Relaxed point defects in Zn2TeSe (P-4m2)

Each is one defect in a periodic cell, named by the atoms that it adds and removes. Nearby atoms may have rearranged, and its site needn't be the most stable one. Unless it was free, the lattice is the bulk crystal's, which may come from another functional.

Sb in place of one Te atom (SbSe12Te11Zn24, atomic moments summing to 0.6 μB), relaxed in r2SCAN+rVV10:
48
Lattice="-4.1522 -8.3044 -5.8471 4.1522 -8.3044 5.8471 -8.3044 4.1522 5.8471" pbc="T T T"
Se -6.242 -6.229 -2.909
Zn -2.075 -12.468 -1.58
Zn -6.23 -8.303 -1.559
Zn -2.07 -8.296 -1.567
Zn -6.206 -4.146 -1.568
Zn -2.073 -4.133 -1.569
Te -4.146 -8.297 -0.004
Te -8.278 -4.151 -0.011
Te -4.142 -4.148 0.006
Zn -0.005 -14.626 1.636
Zn -4.145 -10.381 1.553
Zn 0.006 -10.413 1.57
Zn -8.31 -6.224 1.563
Zn -4.157 -6.229 1.568
Zn -0.008 -6.202 1.561
Zn -8.306 -2.083 1.564
Zn -4.16 -2.063 1.571
Zn -0.012 -1.982 1.63
Se -6.209 -10.368 2.896
Se -2.067 -10.385 2.907
Se -10.365 -6.225 2.941
Se -6.232 -6.226 2.919
Se -2.076 -6.23 2.915
Se -10.359 -2.067 2.941
Se -6.232 -2.074 2.925
Se -2.095 -2.081 2.946
Zn -6.231 -12.446 4.279
Zn -6.221 -8.308 4.256
Zn -2.083 -8.312 4.274
Zn 2.096 -8.299 4.287
Zn -6.213 -4.15 4.267
Zn -2.073 -4.165 4.288
Zn -6.212 0.014 4.256
Te -8.299 -8.381 5.842
Te -4.159 -8.308 5.84
Te -0.017 -8.313 5.829
Te -8.295 -4.155 5.843
Te -4.151 -4.155 5.849
Te 0.009 -4.157 5.84
Te -4.156 -0.002 5.848
Te -8.293 0.078 5.841
Zn -4.15 -6.236 7.419
Zn 0.001 -6.244 7.4
Zn -4.154 -2.078 7.419
Se -2.06 -6.23 8.749
Se -6.245 -2.067 8.745
Se -6.233 -6.237 8.751
Sb -4.141 -4.152 11.618

Sb in place of one Te atom (SbSe12Te11Zn24, charge +2, atomic moments summing to 0.6 μB), relaxed in r2SCAN+rVV10:
48
Lattice="-4.1522 -8.3044 -5.8471 4.1522 -8.3044 5.8471 -8.3044 4.1522 5.8471" pbc="T T T"
Se -2.048 -10.386 -2.883
Se -6.244 -6.223 -2.891
Se -2.051 -6.203 -2.878
Zn -2.059 -12.478 -1.559
Zn -2.071 -8.297 -1.553
Zn -6.27 -4.138 -1.551
Zn -6.244 -8.299 -1.534
Zn -2.131 -4.118 -1.535
Te -4.136 -12.461 -0.011
Te -4.153 -8.291 0
Sb -12.445 -4.148 0.011
Te -8.403 -4.142 0.003
Te -4.206 -4.141 0.032
Te -0.021 -4.06 -0.008
Zn -4.14 -10.38 1.554
Zn -0.005 -10.417 1.578
Zn -8.317 -6.234 1.576
Zn -4.173 -6.236 1.597
Zn -0.018 -6.207 1.567
Zn -8.313 -2.059 1.584
Zn -4.16 -2.061 1.611
Zn 0.007 -14.56 1.705
Zn 0.005 -2.041 1.708
Se -6.23 -10.365 2.869
Se -2.066 -10.398 2.908
Se -6.249 -6.226 2.92
Se -2.067 -6.228 2.908
Se -6.244 -2.061 2.924
Se -2.087 -2.073 2.96
Zn -6.255 -12.459 4.145
Zn -6.185 -8.306 4.244
Zn -2.006 -8.312 4.243
Zn 2.145 -8.305 4.152
Zn -2.06 -4.173 4.285
Zn -6.213 -4.148 4.258
Zn -6.24 0.013 4.27
Te -8.26 -8.392 5.832
Te -4.094 -8.326 5.803
Te 0.102 -8.319 5.823
Te -8.287 -4.158 5.838
Te -4.145 -4.159 5.826
Te -4.176 0.013 5.84
Zn -4.148 -6.254 7.382
Zn 0.021 -6.234 7.404
Zn -4.161 -2.075 7.387
Se -6.217 -6.261 8.722
Se -2.071 -6.254 8.716
Se -6.232 -2.053 8.722

Sb in place of one Te atom (SbSe24Te23Zn48, charge -1), relaxed in r2SCAN+rVV10:
96
Lattice="8.3044 0 -11.6941 4.1522 12.4567 -5.8471 8.3044 4.1522 11.6941" pbc="T T T"
Se 10.378 10.359 -14.613
Zn 10.376 8.301 -13.269
Zn 10.374 12.457 -13.298
Zn 14.533 12.457 -13.301
Te 8.31 4.165 -11.676
Te 8.308 8.306 -11.693
Te 12.46 8.301 -11.698
Te 12.454 12.455 -11.713
Zn 8.304 1.998 -10.18
Zn 8.297 6.231 -10.13
Zn 12.449 6.226 -10.125
Zn 8.296 10.383 -10.129
Zn 12.453 10.387 -10.132
Zn 16.616 14.52 -10.121
Se 10.383 2.095 -8.767
Se 6.231 6.233 -8.764
Se 10.375 6.234 -8.768
Se 6.247 10.38 -8.774
Se 10.38 10.392 -8.777
Se 14.532 10.384 -8.773
Zn 6.224 4.151 -7.426
Zn 10.392 4.152 -7.419
Zn 6.215 8.318 -7.419
Zn 10.379 8.316 -7.424
Zn 14.543 8.308 -7.414
Zn 6.158 12.459 -7.368
Zn 10.384 12.463 -7.407
Zn 14.559 12.462 -7.414
Te 8.304 4.161 -5.85
Te 8.304 8.317 -5.851
Te 12.453 8.309 -5.856
Te 8.315 12.457 -5.863
Te 12.477 12.46 -5.851
Te 4.163 0.002 -5.848
Te 4.161 4.153 -5.847
Te 12.458 4.157 -5.836
Te 4.155 8.285 -5.835
Sb 4.158 12.446 -5.85
Te 16.629 12.46 -5.839
Zn 4.144 2.08 -4.283
Zn 8.299 2.072 -4.289
Zn 4.142 6.227 -4.28
Zn 8.297 6.238 -4.278
Zn 12.464 6.235 -4.267
Zn 4.146 10.439 -4.332
Zn 8.293 10.403 -4.275
Zn 12.457 10.384 -4.274
Zn 16.609 10.38 -4.272
Zn 12.455 14.533 -4.271
Zn 16.616 14.551 -4.27
Se 2.094 2.078 -2.93
Se 6.228 2.074 -2.931
Se 10.375 2.076 -2.933
Se 2.076 6.223 -2.919
Se 6.222 6.224 -2.921
Se 10.376 6.228 -2.925
Se 14.521 6.233 -2.92
Se 6.23 10.36 -2.921
Se 10.382 10.378 -2.924
Se 14.531 10.383 -2.921
Se 14.53 14.532 -2.921
Zn 2.057 4.139 -1.574
Zn 6.218 4.148 -1.571
Zn 10.382 4.151 -1.564
Zn 6.24 8.308 -1.574
Zn 10.393 8.306 -1.566
Zn 14.558 8.3 -1.566
Zn 10.385 12.458 -1.57
Zn 14.539 12.459 -1.567
Zn 14.606 4.153 -1.51
Te 4.141 4.145 0.001
Te 8.29 4.15 -0.001
Te 12.441 4.153 -0.008
Te 8.311 8.299 0.009
Te 12.466 8.297 0.004
Te 8.294 12.453 -0.014
Te 12.459 12.459 0.001
Zn 4.14 2.057 1.572
Zn 8.305 6.225 1.577
Zn 12.461 6.208 1.574
Zn 8.309 10.388 1.571
Zn 12.459 10.379 1.574
Zn 12.457 14.528 1.602
Se 6.227 2.08 2.926
Se 6.225 6.226 2.927
Se 10.378 6.226 2.928
Se 14.531 6.243 2.924
Se 10.382 10.379 2.927
Se 10.368 14.53 2.923
Zn 6.24 4.152 4.29
Zn 10.389 4.151 4.283
Zn 10.39 8.304 4.28
Zn 10.411 12.467 4.279
Te 8.314 4.15 5.861
Te 8.31 8.296 5.851
Zn 8.304 6.227 7.45
